Relaxed crystal structures

Al3P3N8 (R-3m), relaxed in PBE:
{"group": "R-3m", "cell": {"a": 5.474, "c": 13.766}, "sites": [["P", "3a", 0, 0, 0], ["P", "6c", 0, 0, 0.3674], ["Al", "9d", 0.5, 0, 0.5], ["N", "6c", 0, 0, 0.2497], ["N", "18h", 0.1616, 0.8384, 0.0792]]}

Cr3P3N8 (R-3m), relaxed in PBE:
{"group": "R-3m", "cell": {"a": 5.384, "c": 14.495}, "sites": [["P", "3a", 0, 0, 0], ["P", "6c", 0, 0, 0.3666], ["Cr", "9d", 0.5, 0, 0.5], ["N", "6c", 0, 0, 0.2539], ["N", "18h", 0.1617, 0.8383, 0.0758]]}

V3P3N8 (R-3m), no spin, relaxed in PBE:
{"group": "R-3m", "cell": {"a": 5.382, "c": 14.711}, "sites": [["V", "9d", 0.5, 0, 0.5], ["P", "3a", 0, 0, 0], ["P", "6c", 0, 0, 0.3663], ["N", "6c", 0, 0, 0.2546], ["N", "18h", 0.163, 0.837, 0.0756]]}

Mn3P3N8 (R-3m), relaxed in PBE:
{"group": "R-3m", "cell": {"a": 5.376, "c": 14.265}, "sites": [["P", "3a", 0, 0, 0], ["P", "6c", 0, 0, 0.3677], ["Mn", "9d", 0.5, 0, 0.5], ["N", "6c", 0, 0, 0.2523], ["N", "18h", 0.1609, 0.8391, 0.0778]]}

PN2 (Pa-3), relaxed in PBE:
{"group": "Pa-3", "cell": {"a": 4.755}, "sites": [["P", "4a", 0, 0, 0], ["N", "8c", 0.4152, 0.4152, 0.4152]]}
